Relaxed structures from a DFT study of W substituting for Cu at the Σ5 (310)[001] symmetric tilt grain boundary in θ-CuAl2

They can include metastable forms and reference structures, such as a clean host or a free molecule. Learned potentials proposed many of the starting structures, and made any amorphous part.

A periodic cell (Al112Cu55W), relaxed in r2SCAN with the first 28 atoms held:
168
Lattice="9.5995 0 0 -2.3999 9.4891 0 0 0 26.7024" pbc="T T T"
Cu 1.197 1.057 0
Cu 3.603 1.057 0
Cu 5.996 1.057 0
Cu 8.403 1.057 0
Al 0 3.394 0
Al 4.8 3.394 0
Al 2.4 5.23 0
Al 7.2 5.23 0
Al 0 6.384 0
Al 4.8 6.384 0
Al 2.4 8.301 0
Al 7.2 8.301 0
Al 0 8.804 1.514
Al 4.8 8.804 1.514
Al 2.4 2.554 1.641
Al 7.2 2.554 1.641
Cu -1.173 4.744 1.987
Cu 1.174 4.744 1.987
Cu 3.627 4.744 1.987
Cu 5.973 4.744 1.987
Cu -1.173 4.744 24.716
Cu 1.174 4.744 24.716
Cu 3.627 4.744 24.716
Cu 5.973 4.744 24.716
Al 2.4 2.554 25.062
Al 7.2 2.554 25.062
Al 0 8.804 25.188
Al 4.8 8.804 25.188
Al 0.001 0.728 2.245
Al 4.798 0.73 2.245
Al 2.398 6.948 2.273
Al 7.203 6.948 2.274
Al -0.012 3.108 3.524
Al 4.802 3.114 3.527
Al -0.005 6.302 3.613
Al 4.803 6.303 3.614
Cu -1.197 8.557 3.796
Cu 1.192 8.566 3.791
Cu 3.603 8.561 3.787
Cu 5.995 8.562 3.789
Al 2.394 1.306 4.074
Al 7.201 1.303 4.085
Al 2.393 4.484 4.211
Al 7.199 4.488 4.221
Al 2.384 6.93 5.357
Al 7.188 6.923 5.376
Al -0.003 0.585 5.471
Al 4.796 0.579 5.478
Cu 1.188 2.819 5.726
Cu 3.593 2.812 5.739
Cu 5.996 2.816 5.75
Cu 8.389 2.823 5.763
Al -0.026 5.065 5.991
Al 4.8 5.054 5.992
Al 4.8 8.277 6.044
Al -0.015 8.279 6.06
Al 2.379 1.191 7.312
Al 7.185 1.175 7.298
Al 2.383 4.429 7.277
Al 7.178 4.365 7.406
Cu -1.226 6.605 7.625
Cu 1.184 6.635 7.584
Cu 3.6 6.639 7.571
Cu 5.984 6.622 7.606
Al 2.382 8.863 7.894
Al 7.178 8.862 7.893
Al 4.781 2.526 7.982
Al 0.001 2.553 7.982
Al 0.025 5.011 9.221
Al 4.786 4.988 9.181
Al -0.021 8.076 9.198
Al 4.769 8.135 9.249
Cu 5.978 0.892 9.548
Cu 8.351 0.913 9.543
Cu 1.168 0.868 9.581
Cu 3.56 0.88 9.598
Al 2.42 3.256 9.634
Al 7.156 3.196 9.782
Al 2.445 6.304 9.758
Al 7.152 6.249 9.853
Al -0.036 2.61 10.914
Al 4.8 2.56 10.985
Al 6.938 8.632 11.035
Al 2.528 8.648 11.07
Cu 1.505 4.78 11.407
Cu 5.907 4.724 11.45
Cu 8.345 4.688 11.471
Al -0.076 9.291 11.526
Al 0.056 6.707 11.797
Al 4.662 6.851 11.762
Al 7.129 0.808 11.874
W 2.341 2.247 12.077
Al 3.924 4.306 12.792
Al 0.116 1.128 13.279
Al 4.559 1.188 13.329
Al 7.022 3.242 13.287
Al 0.266 3.915 13.294
Al 7.084 6.084 13.306
Cu 5.924 8.498 13.319
Cu -1.311 8.242 13.372
Cu 1.16 8.333 13.401
Cu 3.538 8.512 13.35
Al 2.29 6.201 13.572
Al 2.426 2.888 14.512
Al 7.133 0.748 14.842
Al 2.317 0.288 14.957
Al 4.792 6.992 14.989
Al -0.104 6.89 15.083
Cu 5.964 4.745 15.176
Cu 8.325 4.678 15.187
Cu 3.581 4.838 15.337
Cu 1.14 4.772 15.45
Al 4.877 2.579 15.626
Al 2.403 8.775 15.611
Al 7.057 8.762 15.606
Al -0.126 2.513 15.66
Al 7.157 6.337 16.826
Al 7.155 3.231 16.939
Al 2.358 6.401 16.898
Cu 1.155 0.933 17.129
Cu 3.55 0.968 17.111
Al 2.368 3.265 17.137
Cu 5.96 0.948 17.156
Cu 8.337 0.938 17.165
Al 4.755 8.202 17.434
Al 4.778 5.024 17.532
Al -0.035 8.197 17.455
Al -0.072 5.017 17.58
Al -0.041 2.56 18.731
Al 4.773 2.584 18.719
Al 2.357 8.918 18.813
Al 7.151 8.897 18.816
Cu -1.238 6.667 19.073
Cu 1.162 6.687 19.113
Cu 3.57 6.69 19.1
Cu 5.96 6.665 19.065
Al 7.167 4.422 19.325
Al 2.373 1.215 19.397
Al 7.158 1.209 19.408
Al 2.377 4.487 19.453
Al -0.026 8.309 20.648
Al 4.784 8.306 20.649
Al -0.048 5.098 20.707
Al 4.79 5.101 20.705
Cu 1.178 2.843 20.964
Cu 3.583 2.843 20.96
Cu 8.375 2.845 20.958
Cu 5.986 2.855 20.962
Al -0.014 0.603 21.233
Al 4.787 0.615 21.242
Al 7.176 6.943 21.314
Al 2.374 6.958 21.332
Al 2.393 4.505 22.489
Al 7.194 4.511 22.489
Al 2.385 1.319 22.624
Al 7.19 1.32 22.621
Cu -1.204 8.569 22.907
Cu 1.188 8.576 22.916
Cu 3.597 8.571 22.909
Cu 5.987 8.573 22.914
Al -0.005 6.311 23.093
Al 4.799 6.312 23.091
Al -0.014 3.124 23.178
Al 4.794 3.124 23.178
Al 2.397 6.951 24.427
Al 7.195 6.952 24.429
Al -0.001 0.736 24.455
Al 4.8 0.735 24.457

A periodic cell (Al112Cu55W), relaxed in r2SCAN with the first 28 atoms held:
168
Lattice="9.5995 0 0 -2.3999 9.4891 0 0 0 26.7024" pbc="T T T"
Cu 1.197 1.057 0
Cu 3.603 1.057 0
Cu 5.996 1.057 0
Cu 8.403 1.057 0
Al 0 3.394 0
Al 4.8 3.394 0
Al 2.4 5.23 0
Al 7.2 5.23 0
Al 0 6.384 0
Al 4.8 6.384 0
Al 2.4 8.301 0
Al 7.2 8.301 0
Al 0 8.804 1.514
Al 4.8 8.804 1.514
Al 2.4 2.554 1.641
Al 7.2 2.554 1.641
Cu -1.173 4.744 1.987
Cu 1.174 4.744 1.987
Cu 3.627 4.744 1.987
Cu 5.973 4.744 1.987
Cu -1.173 4.744 24.716
Cu 1.174 4.744 24.716
Cu 3.627 4.744 24.716
Cu 5.973 4.744 24.716
Al 2.4 2.554 25.062
Al 7.2 2.554 25.062
Al 0 8.804 25.188
Al 4.8 8.804 25.188
Al 0.001 0.73 2.241
Al 4.801 0.73 2.241
Al 2.397 6.946 2.269
Al 7.199 6.944 2.272
Al -0.005 3.114 3.508
Al 4.796 3.118 3.515
Al -0.002 6.303 3.613
Al 4.795 6.306 3.602
Cu -1.2 8.561 3.777
Cu 1.19 8.562 3.782
Cu 3.599 8.563 3.78
Cu 5.991 8.564 3.782
Al 2.395 1.304 4.072
Al 7.188 1.307 4.07
Al 2.395 4.497 4.209
Al 7.195 4.495 4.207
Al -0.007 0.599 5.445
Al 4.786 0.6 5.443
Al 2.381 6.936 5.366
Al 7.198 6.937 5.359
Cu 1.189 2.83 5.726
Cu 3.584 2.83 5.721
Cu 5.986 2.836 5.738
Cu 8.385 2.832 5.715
Al -0.011 5.075 5.994
Al 4.776 5.071 5.978
Al -0.012 8.285 6.039
Al 4.784 8.286 6.029
Al 2.381 1.196 7.284
Al 7.174 1.212 7.276
Al 2.373 4.397 7.342
Al 7.184 4.409 7.339
Cu -1.209 6.649 7.603
Cu 3.568 6.632 7.579
Cu 5.987 6.641 7.571
Cu 1.178 6.654 7.624
Al 2.335 8.906 7.846
Al 7.214 8.894 7.85
Al -0.013 2.547 7.946
Al 4.768 2.551 7.972
Al 4.763 8.301 8.991
Al 0.001 4.953 9.134
Al 4.784 4.996 9.138
Al -0.037 8.177 9.281
Cu 3.566 0.933 9.539
Cu 8.373 0.944 9.512
Cu 1.18 0.912 9.552
Cu 5.973 0.931 9.562
Al 2.401 3.185 9.741
Al 7.182 3.17 9.729
Al 2.38 6.337 9.837
Al 7.222 6.302 9.799
Al -0.017 2.489 11.038
Al 4.777 2.516 11.123
Al 7.17 8.738 11.059
Al 2.318 8.769 11.073
Al 4.755 7.079 11.283
Cu 1.22 4.664 11.395
Cu 3.589 4.747 11.398
Cu 6.012 4.689 11.368
Cu 8.385 4.697 11.369
Al 0.019 6.892 11.645
Al 7.189 0.615 11.831
Al 2.387 0.716 11.835
W 5.945 8.205 13.349
Al -0.09 1.108 13.354
Al 4.76 1.101 13.355
Al 2.736 3.219 13.356
Al 6.822 3.192 13.353
Al -0.025 3.875 13.355
Al 4.848 5.529 13.352
Al 2.169 6.013 13.354
Al 7.47 5.982 13.359
Cu 3.48 8.297 13.355
Cu -1.171 8.404 13.358
Cu 1.156 8.385 13.353
Al 7.189 0.613 14.875
Al 2.385 0.712 14.875
Al 0.017 6.89 15.064
Cu 1.218 4.662 15.314
Cu 3.587 4.747 15.306
Cu 6.011 4.687 15.336
Cu 8.385 4.698 15.342
Al 4.752 7.081 15.417
Al 4.776 2.517 15.586
Al 2.318 8.764 15.635
Al -0.019 2.489 15.671
Al 7.163 8.731 15.652
Al 2.379 6.334 16.87
Al 7.213 6.297 16.912
Al 2.401 3.182 16.967
Al 7.176 3.167 16.978
Cu 5.972 0.926 17.142
Cu 1.178 0.908 17.153
Cu 3.565 0.93 17.167
Cu 8.371 0.941 17.195
Al -0.036 8.175 17.428
Al -0.003 4.952 17.576
Al 4.782 4.993 17.568
Al 4.763 8.295 17.71
Al 4.77 2.552 18.732
Al -0.016 2.544 18.759
Al 2.334 8.903 18.858
Al 7.21 8.889 18.856
Cu -1.212 6.647 19.106
Cu 3.567 6.63 19.127
Cu 5.984 6.637 19.138
Cu 1.175 6.651 19.081
Al 2.381 1.194 19.421
Al 7.17 1.207 19.43
Al 2.375 4.396 19.361
Al 7.185 4.407 19.365
Al -0.014 5.072 20.71
Al 4.774 5.069 20.727
Al -0.012 8.281 20.665
Al 4.784 8.282 20.677
Cu 1.188 2.828 20.977
Cu 3.583 2.829 20.982
Cu 5.985 2.835 20.966
Cu 8.384 2.829 20.987
Al -0.006 0.598 21.26
Al 4.788 0.599 21.26
Al 2.377 6.933 21.34
Al 7.196 6.932 21.348
Al 2.393 4.495 22.492
Al 7.197 4.492 22.496
Al 2.389 1.305 22.633
Al 7.186 1.305 22.632
Cu -1.199 8.561 22.926
Cu 1.191 8.563 22.922
Cu 3.6 8.562 22.923
Cu 5.992 8.563 22.923
Al 0.001 6.302 23.087
Al 4.8 6.307 23.1
Al -0.007 3.114 23.195
Al 4.796 3.118 23.187
Al 2.394 6.946 24.435
Al 7.199 6.944 24.432
Al 0.003 0.727 24.462
Al 4.802 0.73 24.461

A periodic cell (Al112Cu55W), relaxed in r2SCAN with the first 28 atoms held:
168
Lattice="9.5995 0 0 -2.3999 9.4891 0 0 0 26.7024" pbc="T T T"
Cu 1.197 1.057 0
Cu 3.603 1.057 0
Cu 5.996 1.057 0
Cu 8.403 1.057 0
Al 0 3.394 0
Al 4.8 3.394 0
Al 2.4 5.23 0
Al 7.2 5.23 0
Al 0 6.384 0
Al 4.8 6.384 0
Al 2.4 8.301 0
Al 7.2 8.301 0
Al 0 8.804 1.514
Al 4.8 8.804 1.514
Al 2.4 2.554 1.641
Al 7.2 2.554 1.641
Cu -1.173 4.744 1.987
Cu 1.174 4.744 1.987
Cu 3.627 4.744 1.987
Cu 5.973 4.744 1.987
Cu -1.173 4.744 24.716
Cu 1.174 4.744 24.716
Cu 3.627 4.744 24.716
Cu 5.973 4.744 24.716
Al 2.4 2.554 25.062
Al 7.2 2.554 25.062
Al 0 8.804 25.188
Al 4.8 8.804 25.188
Al 0.012 0.729 2.242
Al 4.808 0.734 2.244
Al 7.22 6.947 2.273
Al 2.416 6.951 2.271
Al 0.019 3.116 3.514
Al 4.83 3.119 3.52
Al 0.01 6.306 3.61
Al 4.817 6.309 3.608
Cu -1.167 8.57 3.792
Cu 1.224 8.561 3.791
Cu 3.634 8.574 3.79
Cu 6.026 8.56 3.78
Al 2.449 1.311 4.068
Al 7.249 1.31 4.081
Al 2.428 4.493 4.204
Al 7.23 4.494 4.214
Al 2.462 6.939 5.361
Al 7.262 6.939 5.38
Al 0.042 0.595 5.457
Al 4.842 0.593 5.469
Cu 1.254 2.821 5.708
Cu 3.663 2.828 5.731
Cu 6.057 2.825 5.744
Cu 8.456 2.839 5.752
Al 0.046 5.087 5.984
Al 4.894 5.089 5.976
Al 4.874 8.29 6.042
Al 0.064 8.292 6.052
Al 2.463 4.486 7.189
Al 2.498 1.214 7.311
Al 7.303 1.189 7.294
Al 7.264 4.418 7.35
Cu -1.09 6.627 7.633
Cu 1.288 6.685 7.595
Cu 3.703 6.656 7.589
Cu 6.099 6.662 7.607
Al 2.499 8.893 7.903
Al 7.294 8.871 7.875
Al 0.107 2.574 7.974
Al 4.902 2.581 7.991
Al 4.912 5.035 9.191
Al 0.23 4.989 9.266
Al 4.892 8.128 9.31
Al 0.094 8.158 9.271
Cu 1.29 0.86 9.521
Cu 6.127 0.886 9.518
Al 2.512 3.289 9.511
Cu 8.505 0.95 9.572
Cu 3.692 0.979 9.603
Al 7.408 3.222 9.7
Al 2.502 6.343 9.769
Al 7.304 6.35 9.829
Al 5.15 2.595 10.953
Al 0.213 2.531 11.108
Al 2.486 8.724 11.066
Al 7.065 8.697 11.101
Cu -1.108 4.754 11.351
Cu 6.094 4.79 11.41
W 1.716 4.689 11.638
Al 2.313 0.127 11.698
Cu 2.933 2.418 11.728
Al 4.476 6.758 11.723
Al 0.157 6.839 11.764
Al 7.164 0.769 11.873
Al 4.275 4.322 12.993
Al 4.547 1.188 13.259
Cu 5.85 8.403 13.322
Al -0.101 1.113 13.376
Al 6.893 3.176 13.354
Al -0.139 4.184 13.391
Al 7.075 6.087 13.357
Cu -1.349 8.321 13.373
Cu 3.474 8.495 13.353
Cu 1.078 8.416 13.486
Al 2.239 6.247 13.69
Al 2.141 2.996 13.961
Al 7.058 0.717 14.851
Al 2.255 0.532 14.978
Al 4.676 6.937 14.995
Al -0.21 6.919 15.098
Cu 5.828 4.705 15.183
Cu 8.191 4.703 15.338
Cu 3.451 4.738 15.362
Cu 1.044 4.753 15.458
Al 4.656 2.512 15.557
Al 7.041 8.73 15.619
Al 2.315 8.775 15.625
Al -0.137 2.52 15.673
Al 7.021 3.195 16.947
Al 7.056 6.328 16.86
Al 2.294 6.384 16.885
Al 2.288 3.15 16.989
Cu 5.892 0.935 17.142
Cu 1.082 0.899 17.193
Cu 3.492 0.927 17.186
Cu 8.27 0.923 17.151
Al 4.687 8.174 17.428
Al 4.688 4.983 17.548
Al -0.097 8.184 17.484
Al -0.166 4.984 17.621
Al -0.092 2.534 18.749
Al 4.717 2.559 18.741
Al 2.309 8.889 18.831
Al 7.087 8.877 18.831
Cu 1.109 6.644 19.11
Cu 5.901 6.645 19.075
Cu -1.298 6.655 19.11
Cu 3.508 6.654 19.099
Al 7.115 4.401 19.349
Al 2.315 1.185 19.435
Al 7.101 1.193 19.416
Al 2.329 4.41 19.364
Al -0.081 5.073 20.712
Al 4.729 5.074 20.7
Al -0.062 8.276 20.667
Al 4.738 8.283 20.653
Cu 1.141 2.839 20.973
Cu 3.539 2.826 20.977
Cu 5.942 2.838 20.973
Cu 8.337 2.82 20.977
Al -0.041 0.592 21.242
Al 4.755 0.595 21.243
Al 2.339 6.935 21.336
Al 7.131 6.93 21.329
Al 2.369 4.495 22.491
Al 7.17 4.496 22.49
Al 2.354 1.304 22.627
Al 7.152 1.306 22.629
Cu -1.226 8.556 22.92
Cu 1.168 8.569 22.922
Cu 3.576 8.556 22.916
Cu 5.966 8.567 22.913
Al -0.014 6.306 23.092
Al 4.788 6.301 23.085
Al -0.029 3.116 23.189
Al 4.77 3.115 23.19
Al 2.385 6.947 24.431
Al 7.18 6.946 24.43
Al -0.006 0.729 24.459
Al 4.795 0.728 24.462

A slab (Al112Cu55W), relaxed in r2SCAN with the first 28 atoms held:
168
Lattice="9.5995 0 0 -2.3999 9.4891 0 0 0 38.23" pbc="T T F"
Cu -1.171 4.779 16.171
Cu 1.175 4.779 16.171
Cu 3.628 4.779 16.171
Cu 5.974 4.779 16.171
Al 2.402 2.585 16.505
Al 7.201 2.585 16.505
Al 0.002 8.845 16.641
Al 4.801 8.845 16.641
Al 0.002 6.408 18.136
Al 4.801 6.408 18.136
Cu 1.198 1.093 18.152
Cu 3.605 1.093 18.152
Cu 5.998 1.093 18.152
Cu 8.405 1.093 18.152
Al 0.002 3.423 18.158
Al 4.801 3.423 18.158
Al 2.402 5.254 18.166
Al 7.201 5.254 18.166
Al 2.402 8.339 18.163
Al 7.201 8.339 18.163
Al 0.002 8.835 19.67
Al 4.801 8.835 19.67
Al 2.402 2.576 19.808
Al 7.201 2.576 19.808
Cu -1.171 4.767 20.154
Cu 1.176 4.767 20.154
Cu 3.628 4.767 20.154
Cu 5.975 4.767 20.154
Al 7.066 2.389 6.118
Al 0.686 9.362 6.429
Al -0.132 6.888 6.536
Al 4.757 6.936 6.545
Al 3.352 9.325 6.602
Al 6.17 9.312 6.585
Cu 8.329 4.74 6.842
Cu 5.961 4.795 6.816
Al -0.035 2.562 6.929
Cu 1.146 4.819 6.896
Cu 3.525 4.814 6.947
Al 4.716 2.675 7.195
W 1.089 0.522 8.08
Al 2.392 6.749 8.074
Al 7.148 6.896 8.119
Al 2.26 2.988 8.198
Cu 3.638 0.927 8.617
Al 7.145 3.381 8.626
Cu 5.973 1.106 8.722
Cu 8.261 1.113 8.684
Al -0.095 5.077 9.05
Al 4.864 5.126 9.036
Al 0.125 8.139 9.042
Al 4.745 8.307 8.951
Al 0.086 2.49 10.061
Al 4.72 2.633 10.196
Al 2.425 8.946 10.346
Al 7.225 8.96 10.252
Cu 3.579 6.683 10.488
Cu 6.014 6.767 10.518
Al 2.38 4.375 10.617
Cu 1.224 6.634 10.571
Cu -1.194 6.68 10.6
Al 2.322 1.16 10.703
Al 7.173 1.268 10.928
Al 7.182 4.554 10.95
Al 4.751 5.153 12.128
Al 0.024 8.33 12.111
Al 4.793 8.323 12.1
Al 0.03 5.108 12.18
Cu 1.196 2.852 12.343
Cu 3.565 2.866 12.382
Cu 5.977 2.901 12.428
Cu 8.402 2.881 12.403
Al -0.002 0.633 12.678
Al 4.808 0.657 12.732
Al 2.419 6.973 12.781
Al 7.19 6.979 12.778
Al 2.387 4.525 13.926
Al 7.188 4.54 13.956
Al 2.381 1.355 14.069
Al 7.202 1.353 14.075
Cu -1.195 8.603 14.367
Cu 1.198 8.606 14.362
Cu 3.611 8.597 14.379
Cu 6.002 8.607 14.359
Al 4.802 6.338 14.535
Al 4.793 3.148 14.635
Al 0.004 3.159 14.608
Al 0.007 6.348 14.559
Al 0.003 0.771 15.91
Al 4.797 0.768 15.909
Al 2.4 6.984 15.893
Al 7.203 6.987 15.889
Al 0.001 0.749 20.407
Al 4.8 0.747 20.407
Al 2.401 6.972 20.434
Al 7.202 6.97 20.436
Al 0.009 3.14 21.676
Al 4.808 3.14 21.674
Al 0.003 6.319 21.793
Al 4.804 6.321 21.792
Cu -1.192 8.579 21.955
Cu 1.2 8.579 21.959
Cu 3.607 8.581 21.955
Cu 6 8.58 21.955
Al 2.405 1.326 22.242
Al 7.206 1.325 22.243
Al 2.404 4.53 22.381
Al 7.203 4.531 22.381
Al 0.007 0.616 23.63
Al 4.807 0.616 23.632
Al 2.412 6.954 23.565
Al 7.211 6.954 23.565
Cu 1.21 2.858 23.893
Cu 3.607 2.862 23.889
Cu 6.01 2.859 23.892
Cu 8.407 2.862 23.89
Al 0.01 5.107 24.183
Al 4.81 5.108 24.182
Al 0.007 8.298 24.218
Al 4.808 8.296 24.217
Al 2.414 1.219 25.433
Al 7.214 1.219 25.432
Al 2.411 4.425 25.533
Al 7.212 4.425 25.533
Cu -1.184 6.674 25.813
Cu 1.213 6.674 25.81
Cu 3.615 6.674 25.813
Cu 6.013 6.675 25.809
Al 7.215 8.914 26.05
Al 0.012 2.602 26.122
Al 4.812 2.602 26.121
Al 2.415 8.914 26.051
Al 0.017 5.012 27.338
Al 4.818 5.012 27.338
Al 0.018 8.229 27.451
Al 4.819 8.229 27.452
Cu 1.221 0.977 27.672
Cu 3.613 0.977 27.67
Cu 6.022 0.978 27.671
Cu 8.413 0.978 27.67
Al 2.415 3.211 27.942
Al 7.215 3.212 27.942
Al 2.414 6.376 28.047
Al 7.213 6.377 28.047
Al 0.016 2.526 29.247
Al 4.815 2.526 29.246
Al 2.421 8.837 29.19
Al 7.22 8.837 29.191
Cu -1.179 4.748 29.588
Cu 1.212 4.747 29.585
Cu 3.621 4.747 29.589
Cu 6.011 4.748 29.588
Al 2.417 0.631 29.932
Al 7.217 0.63 29.932
Al 0.014 6.982 29.864
Al 4.815 6.982 29.865
Al 2.414 6.386 31.029
Al 7.215 6.387 31.03
Al 2.42 3.051 31.09
Al 7.222 3.05 31.088
Cu -1.194 8.52 31.42
Cu 1.227 8.519 31.417
Cu 3.606 8.519 31.42
Cu 6.027 8.52 31.419
Al 0.016 1.199 31.633
Al 4.815 1.197 31.631
Al 0.023 3.916 31.705
Al 4.823 3.912 31.703

A slab (Al112Cu55W), relaxed in r2SCAN with the first 28 atoms held:
168
Lattice="9.5995 0 0 -2.3999 9.4891 0 0 0 38.23" pbc="T T F"
Cu -1.171 4.779 16.171
Cu 1.175 4.779 16.171
Cu 3.628 4.779 16.171
Cu 5.974 4.779 16.171
Al 2.402 2.585 16.505
Al 7.201 2.585 16.505
Al 0.002 8.845 16.641
Al 4.801 8.845 16.641
Al 0.002 6.408 18.136
Al 4.801 6.408 18.136
Cu 1.198 1.093 18.152
Cu 3.605 1.093 18.152
Cu 5.998 1.093 18.152
Cu 8.405 1.093 18.152
Al 0.002 3.423 18.158
Al 4.801 3.423 18.158
Al 2.402 5.254 18.166
Al 7.201 5.254 18.166
Al 2.402 8.339 18.163
Al 7.201 8.339 18.163
Al 0.002 8.835 19.67
Al 4.801 8.835 19.67
Al 2.402 2.576 19.808
Al 7.201 2.576 19.808
Cu -1.171 4.767 20.154
Cu 1.176 4.767 20.154
Cu 3.628 4.767 20.154
Cu 5.975 4.767 20.154
Al 2.459 0 6.398
Al 7.186 0.232 6.428
Al 0.025 6.877 6.412
Al 4.822 6.998 6.521
Cu 1.223 4.811 6.742
Cu 5.994 4.814 6.742
Cu -1.177 4.768 6.755
Cu 3.624 4.83 6.764
Al 2.478 8.705 7.014
Al 7.124 8.67 7.005
Al 0.001 2.687 7.059
Al 4.819 2.685 7.138
Al 2.4 3.286 8.346
Al 7.195 3.273 8.308
Al 7.204 6.327 8.299
Al 2.398 6.368 8.31
W 1.224 0.936 8.446
Cu 3.692 0.968 8.531
Cu 6.019 1.005 8.577
Cu 8.341 1.009 8.57
Al 0.042 8.139 8.907
Al 0.007 5.109 9.002
Al 4.801 5.059 9.006
Al 4.8 8.252 8.952
Al 0.056 2.603 10.137
Al 4.825 2.602 10.156
Al 2.428 8.928 10.241
Al 7.256 8.934 10.265
Cu 3.618 6.695 10.546
Cu 6.027 6.713 10.53
Cu -1.187 6.661 10.585
Cu 1.212 6.72 10.574
Al 2.383 1.217 10.826
Al 7.227 4.432 10.754
Al 2.414 4.479 10.78
Al 7.196 1.252 10.857
Al 0.006 8.326 12.131
Al 4.815 8.344 12.089
Al 0.016 5.113 12.155
Al 4.82 5.139 12.15
Cu 1.215 2.896 12.422
Cu 3.6 2.876 12.37
Cu 6.011 2.9 12.399
Cu 8.421 2.869 12.38
Al 4.806 0.646 12.648
Al 0.007 0.638 12.701
Al 2.42 6.969 12.784
Al 7.202 6.977 12.781
Al 2.404 4.539 13.944
Al 7.202 4.538 13.937
Al 2.413 1.358 14.055
Al 7.206 1.364 14.065
Cu -1.193 8.607 14.385
Cu 1.204 8.609 14.358
Cu 3.605 8.618 14.358
Cu 5.996 8.602 14.358
Al 4.797 6.346 14.543
Al 0.004 3.163 14.623
Al 4.799 3.152 14.615
Al 0.001 6.35 14.55
Al -0.003 0.773 15.911
Al 4.797 0.772 15.909
Al 2.4 6.991 15.889
Al 7.195 6.985 15.891
Al -0.001 0.747 20.407
Al 4.8 0.749 20.406
Al 2.398 6.973 20.432
Al 7.199 6.972 20.434
Al 0.005 3.138 21.677
Al 4.804 3.14 21.678
Al 0.001 6.32 21.792
Al 4.8 6.321 21.792
Cu -1.194 8.579 21.954
Cu 1.198 8.581 21.958
Cu 3.605 8.582 21.953
Cu 5.998 8.581 21.959
Al 2.402 1.327 22.244
Al 7.202 1.328 22.244
Al 2.402 4.529 22.381
Al 7.203 4.529 22.381
Al 0.005 0.616 23.631
Al 4.804 0.616 23.631
Al 2.409 6.955 23.565
Al 7.208 6.955 23.566
Cu 1.207 2.858 23.894
Cu 3.603 2.862 23.894
Cu 6.006 2.86 23.894
Cu 8.403 2.862 23.894
Al 0.005 5.107 24.183
Al 4.804 5.107 24.185
Al 0.003 8.298 24.218
Al 4.803 8.299 24.217
Al 2.409 1.218 25.434
Al 7.208 1.219 25.435
Al 2.406 4.424 25.536
Al 7.206 4.424 25.537
Cu -1.19 6.674 25.814
Cu 1.208 6.673 25.809
Cu 3.61 6.675 25.814
Cu 6.007 6.674 25.81
Al 0.007 2.601 26.124
Al 4.807 2.602 26.124
Al 2.409 8.914 26.051
Al 7.209 8.914 26.052
Al 0.01 5.012 27.34
Al 4.81 5.012 27.34
Al 0.012 8.228 27.453
Al 4.811 8.229 27.453
Cu 1.215 0.977 27.674
Cu 3.606 0.977 27.671
Cu 6.014 0.977 27.673
Cu 8.406 0.977 27.671
Al 2.407 3.21 27.945
Al 7.207 3.211 27.945
Al 2.407 6.375 28.048
Al 7.207 6.375 28.048
Al 0.007 2.526 29.248
Al 4.807 2.525 29.248
Al 2.412 8.835 29.191
Al 7.212 8.835 29.192
Cu -1.187 4.747 29.591
Cu 1.203 4.747 29.589
Cu 3.612 4.747 29.59
Cu 6.003 4.747 29.59
Al 2.41 0.63 29.933
Al 7.21 0.629 29.933
Al 0.006 6.981 29.866
Al 4.805 6.982 29.867
Al 2.406 6.386 31.032
Al 7.206 6.386 31.032
Al 2.413 3.05 31.091
Al 7.212 3.049 31.09
Cu -1.202 8.519 31.422
Cu 1.219 8.519 31.419
Cu 3.598 8.519 31.423
Cu 6.018 8.519 31.421
Al 0.007 1.198 31.634
Al 4.809 1.197 31.633
Al 0.014 3.913 31.706
Al 4.814 3.913 31.706
